Relaxed point defects in Tm2TiO5 (Pnma)

Each is one defect in a periodic cell, named by the atoms that it adds and removes. Nearby atoms may have rearranged, and its site needn't be the most stable one. Unless it was free, the lattice is the bulk crystal's, which may come from another functional.

One interstitial Fe atom (FeO60Ti12Tm24, charge +1, atomic moments summing to 2.9 μB), loosely relaxed in HSE06:
97
Lattice="10.1788 0 0 0 10.8595 0 0 0 11.119" pbc="T T T"
O 2.289 0.901 0.504
O 2.289 4.531 0.504
O 2.306 8.146 0.507
Tm 3.71 2.716 0.631
Tm 3.714 6.316 0.648
Tm 3.714 9.976 0.648
O 5.034 0.908 1.171
O 5.034 4.524 1.171
O 5.054 8.146 1.169
O 7.739 0.917 1.272
Ti 8.441 2.716 1.312
O 7.739 4.516 1.272
O 7.809 8.146 1.311
Ti 8.433 6.282 1.38
Ti 8.433 10.01 1.38
O 10.162 2.717 1.71
O 10.165 6.331 1.763
O 10.165 9.961 1.764
Tm 1.227 0.913 2.509
Tm 1.227 4.521 2.509
Tm 1.239 8.146 2.533
O 2.531 2.717 2.556
O 2.53 6.334 2.559
O 2.53 9.958 2.559
O 7.609 2.716 3.008
O 7.584 6.327 3.043
O 7.584 9.965 3.043
Tm 6.287 0.921 3.082
Tm 6.287 4.512 3.082
Tm 6.293 8.146 3.095
O 5.079 2.716 3.875
O 5.076 6.337 3.871
O 5.076 9.955 3.871
O 2.683 0.908 4.289
Ti 3.354 2.716 4.262
O 2.683 4.525 4.289
Ti 3.355 6.332 4.263
O 2.686 8.146 4.291
Ti 3.355 9.961 4.263
O 10.134 0.91 4.392
O 10.134 4.523 4.392
O 10.139 8.146 4.403
Tm 8.812 2.716 4.931
Tm 8.812 6.33 4.931
Tm 8.812 9.962 4.931
O 7.383 0.914 5.056
O 7.383 4.519 5.056
O 7.391 8.146 5.068
O 2.799 2.716 6.07
O 2.803 6.336 6.072
O 2.803 9.955 6.072
Tm 1.385 0.915 6.185
Tm 1.385 4.518 6.185
Tm 1.393 8.146 6.183
O 0.055 2.716 6.732
O 0.061 6.327 6.717
O 0.061 9.965 6.717
O 7.511 2.716 6.841
O 7.507 6.325 6.833
O 7.507 9.967 6.833
Ti 6.826 0.92 6.854
Ti 6.826 4.512 6.854
Ti 6.857 8.146 6.879
O 5.105 0.914 7.251
O 5.105 4.519 7.251
O 5.144 8.146 7.311
Tm 3.893 6.322 8.039
Tm 3.893 9.97 8.039
O 2.58 0.905 8.114
Tm 3.876 2.716 8.051
O 2.58 4.528 8.114
O 2.617 8.146 8.109
Tm 8.969 6.276 8.541
Tm 8.969 10.015 8.541
O 7.657 0.911 8.568
Tm 8.973 2.716 8.625
O 7.656 4.521 8.568
O 7.726 8.146 8.571
O 0.088 8.146 9.323
O 0.027 0.902 9.401
O 0.027 4.531 9.401
Ti 1.749 0.909 9.809
O 2.422 2.716 9.842
Ti 1.749 4.524 9.81
O 2.452 6.336 9.843
Ti 1.825 8.146 9.805
O 2.452 9.956 9.843
O 5.16 2.716 9.956
O 5.163 6.331 9.954
O 5.163 9.96 9.954
Tm 6.468 0.922 10.489
Tm 6.468 4.51 10.489
Tm 6.356 8.146 10.46
O 7.9 2.716 10.615
O 7.964 6.382 10.62
O 7.964 9.91 10.62
Fe 9.12 8.146 10.893

One interstitial Fe atom (FeO60Ti12Tm24, atomic moments summing to 2.1 μB), loosely relaxed in HSE06:
97
Lattice="10.1788 0 0 0 10.8595 0 0 0 11.119" pbc="T T T"
O 2.289 0.907 0.508
O 2.288 4.525 0.508
O 2.312 8.146 0.517
Tm 3.722 2.717 0.626
Tm 3.712 6.316 0.646
Tm 3.713 9.975 0.646
O 5.044 0.904 1.162
O 5.045 4.529 1.162
O 5.03 8.145 1.155
O 7.765 0.925 1.256
Ti 8.46 2.716 1.304
O 7.765 4.508 1.256
O 7.737 8.146 1.252
Ti 8.503 6.311 1.364
Ti 8.503 9.981 1.363
O 0.006 2.716 1.724
O 0.01 6.251 1.992
O 0.01 10.042 1.989
Tm 1.247 0.92 2.54
Tm 1.247 4.512 2.54
Tm 1.206 8.146 2.512
O 2.582 2.716 2.566
O 2.567 6.332 2.561
O 2.567 9.96 2.561
O 7.627 2.716 3.003
O 7.579 6.35 3.032
O 7.58 9.942 3.032
Tm 6.323 0.907 3.054
Tm 6.323 4.525 3.054
Tm 6.302 8.146 3.065
O 5.105 2.716 3.886
O 5.085 6.336 3.881
O 5.085 9.957 3.881
O 2.704 0.908 4.31
Ti 3.385 2.716 4.272
O 2.704 4.525 4.31
Ti 3.365 6.339 4.264
O 2.681 8.146 4.295
Ti 3.365 9.953 4.264
O 10.154 0.943 4.432
O 10.154 4.489 4.432
O 10.142 8.146 4.423
Tm 8.821 2.716 4.932
Tm 8.822 6.33 4.889
Tm 8.822 9.962 4.89
O 7.392 0.912 5.036
O 7.392 4.521 5.036
O 7.397 8.146 5.054
O 2.805 2.716 6.084
O 2.797 6.342 6.08
O 2.797 9.95 6.08
Tm 1.392 0.917 6.195
Tm 1.392 4.515 6.195
Tm 1.387 8.146 6.186
O 0.056 6.324 6.714
O 0.056 9.969 6.714
Ti 6.814 0.919 6.828
O 0.058 2.716 6.754
O 7.499 2.716 6.814
Ti 6.814 4.514 6.828
O 7.492 6.322 6.806
Ti 6.839 8.146 6.847
O 7.491 9.97 6.806
O 5.094 0.911 7.233
O 5.094 4.523 7.233
O 5.121 8.146 7.286
Tm 3.875 6.332 8.047
Tm 3.875 9.96 8.047
O 2.583 0.902 8.131
Tm 3.879 2.716 8.061
O 2.583 4.531 8.13
O 2.587 8.146 8.133
O 7.647 0.919 8.537
O 7.647 4.513 8.537
Tm 8.941 6.273 8.518
O 7.7 8.146 8.531
Tm 8.941 10.019 8.518
Tm 8.961 2.716 8.613
O 0.03 8.146 9.345
O 0.017 0.901 9.399
O 0.017 4.532 9.399
Ti 1.737 0.91 9.818
O 2.413 2.716 9.845
Ti 1.737 4.522 9.818
Ti 1.78 8.146 9.838
O 5.157 2.716 9.948
O 2.413 6.341 9.856
O 5.141 6.33 9.944
O 2.412 9.951 9.856
O 5.14 9.962 9.944
Tm 6.345 8.147 10.448
Tm 6.497 0.912 10.495
Tm 6.497 4.52 10.495
O 7.907 2.716 10.594
O 7.938 6.355 10.569
O 7.939 9.938 10.568
Fe 9.047 8.146 10.88

One interstitial Co atom (CoO60Ti12Tm24, charge +3, atomic moments summing to 1.9 μB), loosely relaxed in r2SCAN:
97
Lattice="10.1788 0 0 0 10.8595 0 0 0 11.119" pbc="T T T"
O 2.276 0.912 0.531
O 2.276 4.521 0.531
O 2.294 8.146 0.526
Tm 3.692 2.716 0.664
Tm 3.683 6.284 0.677
Tm 3.683 10.008 0.677
O 5.078 8.146 1.068
O 7.927 8.146 1.123
O 5.036 0.923 1.175
O 7.758 0.895 1.241
O 5.035 4.51 1.176
O 7.758 4.537 1.242
Ti 8.462 2.716 1.298
Ti 8.486 6.239 1.416
Ti 8.486 10.053 1.416
O 0.006 2.716 1.714
O 0.014 6.307 1.826
O 0.014 9.985 1.826
Tm 1.233 0.929 2.54
Tm 1.233 4.504 2.539
O 2.55 2.716 2.576
O 2.53 6.331 2.566
Tm 1.239 8.146 2.557
O 2.53 9.961 2.566
O 7.612 2.716 2.98
O 7.587 6.408 3.007
O 7.587 9.885 3.006
Tm 6.272 0.919 3.073
Tm 6.272 4.514 3.073
Tm 6.193 8.146 3.077
O 5.084 6.334 3.831
O 5.084 9.958 3.831
O 5.112 2.716 3.866
O 2.685 0.911 4.308
Ti 3.377 2.716 4.28
O 2.685 4.522 4.308
Ti 3.357 6.323 4.267
O 2.688 8.146 4.292
Ti 3.357 9.97 4.267
O 10.107 0.911 4.396
O 10.107 4.522 4.396
O 10.1 8.146 4.405
Tm 8.792 2.716 4.925
Tm 8.807 6.333 4.921
Tm 8.807 9.959 4.921
O 7.365 0.881 5.041
O 7.365 4.551 5.041
O 7.267 8.146 5.079
O 2.8 2.716 6.084
O 2.819 6.347 6.082
O 2.819 9.945 6.082
Tm 1.381 0.929 6.182
Tm 1.382 4.504 6.183
Tm 1.403 8.146 6.166
O 0.036 2.717 6.72
O 0.091 6.332 6.692
O 0.091 9.961 6.692
Ti 6.803 0.911 6.848
O 7.466 2.716 6.826
Ti 6.803 4.522 6.848
O 7.542 6.354 6.85
O 7.542 9.938 6.85
Ti 6.875 8.146 6.904
O 5.077 0.902 7.257
O 5.077 4.531 7.257
O 5.227 8.146 7.665
Tm 3.866 2.716 8.046
Tm 3.823 6.294 8.043
Tm 3.823 9.998 8.043
O 2.543 0.92 8.117
O 2.543 4.512 8.117
O 2.556 8.146 8.126
Tm 9.048 6.207 8.48
Tm 9.048 10.085 8.48
O 7.637 0.898 8.572
Tm 8.955 2.716 8.61
O 7.636 4.534 8.572
O 7.793 8.146 8.684
O 0.003 0.943 9.389
O 0.003 4.49 9.389
O 10.163 8.146 9.445
Ti 1.733 0.93 9.831
Ti 1.733 4.503 9.831
Ti 1.779 8.146 9.85
O 2.448 2.716 9.866
O 5.109 6.239 9.944
O 2.4 6.331 9.864
O 2.4 9.961 9.863
O 5.109 10.053 9.944
O 5.167 2.717 9.956
Tm 6.019 8.146 10.145
Tm 6.422 0.972 10.468
Tm 6.422 4.461 10.468
O 7.878 2.717 10.611
O 8.155 6.398 10.594
Co 8.643 8.146 10.578
O 8.155 9.894 10.593

One interstitial Co atom (CoO60Ti12Tm24, charge +1, atomic moments summing to 1.9 μB), loosely relaxed in r2SCAN:
97
Lattice="10.1788 0 0 0 10.8595 0 0 0 11.119" pbc="T T T"
O 2.278 0.904 0.514
O 2.278 4.529 0.514
O 2.296 8.146 0.517
Tm 3.696 2.716 0.63
Tm 3.711 9.98 0.65
Tm 3.711 6.312 0.65
O 5.024 0.916 1.174
O 7.738 0.912 1.249
O 5.024 4.517 1.174
O 7.737 4.52 1.249
O 5.041 8.146 1.165
Ti 8.446 2.716 1.296
O 7.808 8.146 1.306
Ti 8.44 6.28 1.381
Ti 8.441 10.011 1.38
O 10.177 2.716 1.713
O 10.176 6.298 1.79
O 10.176 9.993 1.79
Tm 1.227 0.917 2.517
Tm 1.227 4.516 2.517
Tm 1.219 8.146 2.525
O 2.545 2.716 2.558
O 2.535 6.336 2.556
O 2.535 9.957 2.556
O 7.611 2.716 2.993
O 7.584 6.323 3.04
O 7.584 9.968 3.039
Tm 6.278 0.919 3.071
Tm 6.277 4.514 3.072
Tm 6.285 8.145 3.082
O 5.096 2.716 3.877
O 5.088 6.339 3.869
O 5.088 9.952 3.868
O 2.681 0.909 4.298
Ti 3.359 2.716 4.272
O 2.681 4.524 4.298
Ti 3.354 6.334 4.268
O 2.674 8.146 4.293
Ti 3.353 9.958 4.267
O 10.125 0.917 4.39
O 10.124 4.514 4.391
O 10.124 8.147 4.391
Tm 8.804 2.715 4.93
Tm 8.808 6.326 4.925
Tm 8.807 9.967 4.925
O 7.373 0.922 5.039
O 7.374 4.511 5.039
O 7.392 8.146 5.042
O 2.784 2.716 6.081
O 2.788 6.337 6.078
O 2.788 9.955 6.078
Tm 1.369 0.913 6.19
Tm 1.37 4.521 6.19
Tm 1.377 8.146 6.183
O 0.048 2.717 6.738
O 0.05 6.334 6.724
O 0.05 9.957 6.723
Ti 6.805 0.92 6.842
O 7.499 2.716 6.837
Ti 6.804 4.513 6.842
O 7.486 6.322 6.81
Ti 6.825 8.146 6.85
O 7.486 9.97 6.81
O 5.071 0.919 7.247
O 5.071 4.514 7.247
O 5.098 8.146 7.291
Tm 3.878 6.32 8.038
Tm 3.878 9.972 8.038
O 2.553 0.906 8.113
Tm 3.86 2.716 8.058
O 2.553 4.527 8.113
O 2.589 8.146 8.101
Tm 8.944 6.29 8.539
O 7.68 8.146 8.536
Tm 8.944 10.002 8.539
O 7.632 0.904 8.567
Tm 8.961 2.716 8.617
O 7.632 4.529 8.567
O 10.17 0.899 9.399
O 10.17 4.534 9.4
O 0.054 8.146 9.363
Ti 1.727 0.907 9.816
O 2.403 2.716 9.848
Ti 1.727 4.526 9.817
Ti 1.812 8.146 9.81
O 2.445 6.335 9.851
O 5.16 6.333 9.941
O 2.445 9.958 9.85
O 5.159 9.96 9.941
O 5.155 2.716 9.951
Tm 6.354 8.147 10.448
Tm 6.452 0.915 10.48
Tm 6.452 4.517 10.48
O 7.884 2.716 10.6
O 7.963 6.418 10.609
O 7.963 9.875 10.609
Co 9.124 8.146 10.913

One interstitial Co atom (CoO60Ti12Tm24, charge -1), loosely relaxed in r2SCAN:
97
Lattice="10.1788 0 0 0 10.8595 0 0 0 11.119" pbc="T T T"
Co 0.991 9.955 0.179
O 2.302 4.525 0.548
O 2.336 0.915 0.594
Tm 3.702 2.714 0.642
Tm 3.702 6.338 0.641
O 2.336 8.136 0.594
Tm 3.792 9.955 0.698
O 5.084 0.91 1.187
O 7.829 0.897 1.217
O 5.05 4.526 1.181
O 5.085 8.141 1.187
O 7.829 8.155 1.217
Ti 8.549 9.956 1.159
Ti 8.488 2.712 1.274
O 7.8 4.526 1.257
Ti 8.488 6.34 1.274
O 0.041 2.718 1.711
O 0.042 6.333 1.711
O 0.099 9.955 1.809
Tm 1.255 4.526 2.529
Tm 1.284 0.94 2.582
O 2.578 2.734 2.608
O 2.578 6.317 2.608
Tm 1.284 8.111 2.581
O 2.581 9.956 2.625
Tm 6.381 0.879 3.04
O 7.639 2.706 2.97
Tm 6.33 4.526 3.043
O 7.64 6.345 2.97
Tm 6.382 8.173 3.04
O 7.711 9.955 2.956
O 5.136 2.712 3.892
O 5.136 6.34 3.892
O 5.141 9.955 3.869
Ti 3.405 2.717 4.318
O 2.716 4.526 4.345
Ti 3.406 6.336 4.318
O 2.721 8.14 4.35
Ti 3.404 9.956 4.321
O 2.722 0.911 4.35
O 10.155 0.922 4.415
O 10.141 4.526 4.358
O 10.155 8.129 4.415
Tm 8.807 2.723 4.911
Tm 8.807 6.33 4.911
Tm 8.818 9.955 4.916
O 7.41 0.897 5.029
O 7.394 4.526 5.011
O 7.41 8.155 5.029
O 2.795 2.709 6.122
O 2.795 6.342 6.122
O 2.791 9.955 6.114
Tm 1.377 4.526 6.197
Tm 1.361 0.91 6.271
Tm 1.361 8.142 6.27
O 0.031 2.772 6.676
O 0.031 6.28 6.676
O 0.056 9.955 6.706
Ti 6.805 0.894 6.846
O 7.465 2.719 6.784
Ti 6.771 4.526 6.822
O 7.465 6.332 6.784
Ti 6.805 8.158 6.845
O 7.508 9.956 6.821
O 5.069 0.897 7.249
O 5.04 4.526 7.231
O 5.069 8.155 7.248
Tm 3.836 2.702 8.104
O 2.543 4.526 8.144
Tm 3.836 6.349 8.104
Tm 3.857 9.955 8.097
O 2.581 0.875 8.174
O 2.58 8.176 8.173
O 7.599 0.921 8.549
O 7.56 4.526 8.539
O 7.599 8.13 8.548
Tm 8.915 2.741 8.55
Tm 8.915 6.31 8.55
Tm 9.009 9.955 8.651
O 10.17 1.036 9.033
O 10.168 8.016 9.035
O 10.14 4.525 9.395
Ti 1.697 4.525 9.842
Ti 1.605 0.915 9.851
O 2.374 2.726 9.896
O 2.374 6.324 9.896
Ti 1.605 8.135 9.851
O 5.133 2.722 9.965
O 5.132 6.33 9.965
O 2.318 9.955 9.967
O 5.1 9.955 9.97
Tm 6.472 0.916 10.473
Tm 6.471 4.526 10.496
Tm 6.472 8.135 10.473
O 7.806 9.955 10.526
O 7.897 2.726 10.583
O 7.897 6.326 10.583

One interstitial Co atom (CoO60Ti12Tm24, atomic moments summing to 1.1 μB), loosely relaxed in r2SCAN:
97
Lattice="10.1788 0 0 0 10.8595 0 0 0 11.119" pbc="T T T"
Co 0.998 10.09 0.201
O 2.3 4.521 0.536
O 2.266 0.85 0.553
Tm 3.711 2.708 0.64
Tm 3.726 6.314 0.642
O 2.367 8.123 0.562
Tm 3.809 9.942 0.686
O 5.048 0.908 1.183
O 7.77 0.912 1.246
O 5.049 4.498 1.178
O 5.083 8.136 1.183
O 7.809 8.156 1.241
Ti 8.453 9.975 1.239
Ti 8.474 2.719 1.286
O 7.797 4.528 1.263
Ti 8.481 6.341 1.288
O 0.026 2.71 1.724
O 0.04 6.337 1.702
O 0.03 9.901 1.771
Tm 1.245 4.52 2.518
Tm 1.261 0.941 2.586
O 2.563 2.713 2.582
O 2.575 6.31 2.588
Tm 1.281 8.088 2.574
O 2.543 9.95 2.602
O 7.634 2.712 2.987
O 7.643 6.343 2.986
O 7.657 9.964 2.986
Tm 6.337 0.905 3.062
Tm 6.331 4.524 3.053
Tm 6.353 8.153 3.057
O 5.118 9.955 3.85
O 5.124 2.716 3.887
O 5.134 6.33 3.878
O 2.705 0.908 4.335
Ti 3.391 2.716 4.301
O 2.705 4.517 4.32
Ti 3.403 6.321 4.298
O 2.726 8.13 4.323
Ti 3.386 9.953 4.294
O 10.142 0.905 4.411
O 10.14 4.54 4.372
O 10.154 8.135 4.398
Tm 8.806 2.728 4.917
Tm 8.811 6.335 4.924
Tm 8.811 9.952 4.932
O 7.403 0.902 5.034
O 7.397 4.532 5.026
O 7.405 8.154 5.036
O 2.797 2.714 6.104
O 2.808 6.332 6.102
O 2.794 9.947 6.095
Tm 1.368 0.911 6.242
Tm 1.38 4.526 6.196
Tm 1.385 8.139 6.214
O 0.038 2.762 6.682
O 0.052 6.324 6.718
O 0.058 9.933 6.721
Ti 6.807 0.904 6.844
O 7.47 2.725 6.799
Ti 6.793 4.535 6.835
O 7.487 6.34 6.803
O 7.507 9.96 6.824
Ti 6.818 8.152 6.851
O 5.073 0.893 7.242
O 5.06 4.528 7.238
O 5.082 8.15 7.26
O 2.595 0.887 8.126
Tm 3.866 2.711 8.079
O 2.554 4.52 8.133
Tm 3.867 6.331 8.081
O 2.573 8.154 8.144
Tm 3.868 9.953 8.072
O 7.597 4.543 8.549
O 7.605 0.918 8.553
Tm 8.923 2.747 8.559
Tm 8.943 6.328 8.59
O 7.636 8.144 8.552
Tm 8.973 9.977 8.616
O 10.168 1.025 9.068
O 10.156 8.077 9.333
O 10.161 4.528 9.402
Ti 1.642 0.954 9.777
Ti 1.716 4.522 9.835
Ti 1.7 8.112 9.835
O 2.41 2.724 9.887
O 2.414 6.317 9.876
O 2.303 9.955 9.911
O 5.144 2.717 9.954
O 5.148 6.329 9.96
O 5.105 9.946 9.962
Tm 6.464 0.925 10.47
Tm 6.478 4.522 10.491
Tm 6.483 8.129 10.473
O 7.902 2.72 10.59
O 7.892 6.33 10.599
O 7.836 9.961 10.565

One interstitial Co atom (CoO60Ti12Tm24, charge +2, atomic moments summing to 2.9 μB), loosely relaxed in r2SCAN:
97
Lattice="10.1788 0 0 0 10.8595 0 0 0 11.119" pbc="T T T"
O 2.282 0.909 0.524
O 2.282 4.524 0.524
O 2.312 8.146 0.525
Tm 3.7 2.717 0.649
Tm 3.694 6.294 0.672
Tm 3.694 9.998 0.672
O 5.073 8.146 1.122
O 5.028 0.917 1.176
O 5.029 4.516 1.176
O 7.897 8.146 1.25
O 7.736 0.914 1.258
Ti 8.449 2.716 1.303
O 7.737 4.519 1.258
Ti 8.441 6.255 1.39
Ti 8.441 10.037 1.39
O 10.178 2.716 1.712
O 10.176 6.315 1.742
O 10.176 9.977 1.742
Tm 1.221 0.921 2.522
Tm 1.22 4.511 2.522
Tm 1.22 8.146 2.536
O 2.534 2.717 2.566
O 2.513 6.334 2.56
O 2.513 9.958 2.561
O 7.611 2.716 2.999
O 7.592 6.348 3.033
O 7.592 9.944 3.032
Tm 6.273 0.922 3.077
Tm 6.273 4.51 3.077
Tm 6.269 8.146 3.073
O 5.081 6.346 3.831
O 5.081 9.946 3.831
O 5.098 2.716 3.87
O 2.682 0.908 4.298
Ti 3.363 2.716 4.272
O 2.683 4.525 4.298
Ti 3.352 6.332 4.261
O 2.673 8.146 4.289
Ti 3.352 9.96 4.261
O 10.115 0.907 4.391
O 10.115 4.525 4.392
O 10.109 8.146 4.396
Tm 8.8 2.716 4.925
Tm 8.802 6.331 4.93
Tm 8.802 9.961 4.93
O 7.367 0.899 5.045
O 7.367 4.534 5.045
O 7.337 8.146 5.073
O 2.796 2.716 6.081
O 2.812 6.344 6.077
O 2.812 9.948 6.077
Tm 1.384 0.922 6.183
Tm 1.385 4.511 6.183
Tm 1.398 8.146 6.172
O 0.046 2.716 6.729
O 0.075 6.331 6.712
O 0.075 9.961 6.712
Ti 6.802 0.921 6.846
O 7.486 2.716 6.825
Ti 6.802 4.512 6.846
O 7.517 6.333 6.841
O 7.517 9.959 6.841
Ti 6.878 8.146 6.905
O 5.073 0.913 7.258
O 5.073 4.52 7.257
O 5.19 8.146 7.5
Tm 3.859 6.307 8.043
Tm 3.859 9.985 8.043
O 2.548 0.912 8.115
Tm 3.865 2.716 8.057
O 2.548 4.52 8.115
O 2.589 8.146 8.108
Tm 8.998 6.222 8.505
Tm 8.998 10.07 8.505
O 7.638 0.914 8.566
Tm 8.96 2.716 8.619
O 7.638 4.518 8.566
O 7.806 8.146 8.629
O 10.177 0.92 9.408
O 10.177 4.512 9.408
O 0.06 8.146 9.404
Ti 1.735 0.919 9.825
Ti 1.735 4.513 9.825
Ti 1.832 8.146 9.832
O 2.427 2.716 9.859
O 2.43 6.328 9.858
O 5.123 6.291 9.95
O 2.43 9.964 9.858
O 5.122 10.001 9.95
O 5.158 2.716 9.957
Tm 6.177 8.146 10.323
Tm 6.447 0.937 10.476
Tm 6.447 4.496 10.476
O 7.886 2.716 10.61
O 7.964 6.392 10.606
Co 8.844 8.146 10.647
O 7.964 9.9 10.606

One interstitial Co atom (CoO60Ti12Tm24, charge +4, atomic moments summing to 2.8 μB), loosely relaxed in r2SCAN:
97
Lattice="10.1788 0 0 0 10.8595 0 0 0 11.119" pbc="T T T"
O 2.273 0.911 0.534
O 2.274 4.522 0.536
O 2.293 8.147 0.53
Tm 3.697 2.715 0.668
Tm 3.692 6.277 0.685
Tm 3.69 10.015 0.685
O 5.084 8.146 1.055
O 7.958 8.146 1.123
O 5.036 0.927 1.176
O 7.766 0.888 1.228
O 5.036 4.506 1.176
O 7.767 4.544 1.228
Ti 8.465 2.716 1.29
Ti 8.496 6.234 1.43
Ti 8.496 10.057 1.431
O 0.01 2.717 1.709
O 0.019 6.303 1.843
O 0.019 9.991 1.841
Tm 1.224 0.934 2.543
Tm 1.224 4.501 2.544
O 2.557 2.715 2.582
O 2.532 6.326 2.573
Tm 1.238 8.146 2.564
O 2.532 9.967 2.572
O 7.619 2.716 2.97
O 7.59 6.413 3.006
O 7.591 9.879 3.007
Tm 6.275 0.921 3.069
Tm 6.276 4.512 3.069
Tm 6.184 8.146 3.075
O 5.089 6.332 3.828
O 5.089 9.96 3.827
O 5.122 2.716 3.867
O 2.698 0.914 4.315
Ti 3.39 2.716 4.283
O 2.697 4.519 4.315
Ti 3.365 6.322 4.269
O 2.701 8.146 4.294
Ti 3.364 9.969 4.267
O 10.11 0.91 4.397
O 10.11 4.522 4.398
O 10.107 8.146 4.405
Tm 8.792 2.716 4.923
Tm 8.807 6.336 4.916
Tm 8.809 9.955 4.916
O 7.368 0.879 5.041
O 7.367 4.554 5.041
O 7.256 8.146 5.075
O 2.804 2.717 6.086
O 2.817 6.346 6.081
O 2.818 9.947 6.08
Tm 1.368 0.934 6.186
Tm 1.368 4.497 6.185
Tm 1.399 8.145 6.165
O 0.032 2.716 6.722
O 0.094 6.328 6.685
O 0.094 9.963 6.686
Ti 6.8 0.911 6.847
O 7.46 2.716 6.83
Ti 6.801 4.523 6.847
O 7.543 6.361 6.848
O 7.542 9.932 6.847
Ti 6.869 8.146 6.897
O 5.074 0.904 7.257
O 5.074 4.53 7.256
O 5.224 8.146 7.68
Tm 3.822 6.286 8.04
Tm 3.822 10.007 8.039
O 2.536 0.922 8.12
Tm 3.871 2.717 8.051
O 2.536 4.51 8.12
O 2.548 8.145 8.132
Tm 9.059 6.205 8.465
Tm 9.059 10.087 8.464
O 7.634 0.889 8.573
Tm 8.95 2.716 8.614
O 7.634 4.543 8.573
O 7.786 8.147 8.694
O 10.176 0.942 9.386
O 10.177 4.49 9.387
O 10.149 8.146 9.451
Ti 1.724 0.932 9.833
Ti 1.725 4.5 9.833
O 2.438 2.717 9.873
O 5.096 6.23 9.942
O 2.386 6.33 9.871
Ti 1.772 8.146 9.858
O 2.387 9.961 9.87
O 5.096 10.062 9.942
O 5.16 2.717 9.958
Tm 5.982 8.146 10.111
Tm 6.412 0.979 10.463
Tm 6.412 4.454 10.464
O 7.869 2.716 10.608
O 8.189 6.415 10.589
Co 8.612 8.148 10.56
O 8.189 9.88 10.588

One interstitial Co atom (CoO60Ti12Tm24, charge +4, atomic moments summing to 1 μB), loosely relaxed in HSE06:
97
Lattice="10.1788 0 0 0 10.8595 0 0 0 11.119" pbc="T T T"
O 2.278 0.915 0.519
O 2.278 4.517 0.519
O 2.307 8.146 0.513
Tm 3.693 2.717 0.663
Tm 3.674 6.261 0.675
Tm 3.675 10.031 0.675
O 7.956 8.146 1.043
O 5.086 8.146 1.065
O 5.04 0.923 1.171
O 7.767 0.885 1.238
O 5.041 4.51 1.171
O 7.767 4.547 1.24
Ti 8.452 2.716 1.299
Ti 8.488 6.235 1.427
Ti 8.489 10.058 1.427
O 10.161 2.716 1.705
O 10.177 6.308 1.832
O 10.177 9.984 1.835
Tm 1.229 0.933 2.534
Tm 1.228 4.5 2.534
O 2.539 2.717 2.574
O 2.519 6.331 2.565
Tm 1.237 8.146 2.566
O 2.519 9.961 2.565
O 7.607 2.716 2.978
O 7.585 6.44 2.995
O 7.585 9.853 2.995
Tm 6.269 0.918 3.074
Tm 6.269 4.514 3.074
Tm 6.146 8.146 3.082
O 5.063 6.325 3.826
O 5.063 9.967 3.826
O 5.097 2.716 3.861
O 2.683 0.912 4.298
Ti 3.373 2.716 4.268
O 2.683 4.521 4.298
Ti 3.347 6.317 4.261
O 2.692 8.146 4.282
Ti 3.347 9.975 4.261
O 10.102 0.904 4.395
O 10.102 4.529 4.395
O 10.096 8.146 4.412
Tm 8.794 2.716 4.931
Tm 8.827 6.325 4.921
Tm 8.827 9.967 4.921
O 7.367 0.854 5.059
O 7.368 4.579 5.059
O 7.185 8.147 5.079
O 2.803 2.716 6.07
O 2.822 6.348 6.071
O 2.822 9.944 6.071
Tm 1.385 0.935 6.172
Tm 1.385 4.498 6.172
Tm 1.412 8.146 6.155
O 0.025 2.717 6.714
O 0.1 6.326 6.689
O 0.1 9.966 6.688
O 7.437 2.716 6.826
Ti 6.812 0.905 6.856
Ti 6.812 4.527 6.855
O 7.571 6.401 6.89
Ti 6.869 8.146 6.857
O 7.571 9.891 6.89
O 5.101 0.888 7.255
O 5.101 4.544 7.255
O 5.266 8.146 7.692
Tm 3.867 2.716 8.033
Tm 3.816 6.293 8.038
Tm 3.816 9.999 8.038
O 2.552 0.921 8.118
O 2.551 4.512 8.118
O 2.552 8.146 8.145
Tm 9.086 6.175 8.484
Tm 9.087 10.117 8.484
O 7.65 0.893 8.566
Tm 8.952 2.716 8.612
O 7.65 4.54 8.565
O 7.844 8.147 8.848
O 0.02 0.96 9.392
O 0.02 4.473 9.392
O 10.127 8.145 9.491
Ti 1.741 0.94 9.823
Ti 1.74 4.493 9.824
O 2.455 2.716 9.858
O 2.37 6.332 9.858
Ti 1.787 8.146 9.868
O 2.37 9.96 9.858
O 5.16 2.717 9.953
O 5.087 6.232 9.952
O 5.088 10.06 9.952
Tm 5.967 8.145 10.156
Tm 6.405 0.988 10.468
Tm 6.406 4.446 10.469
Co 8.638 8.146 10.52
O 7.866 2.717 10.617
O 8.201 6.412 10.591
O 8.207 9.881 10.591
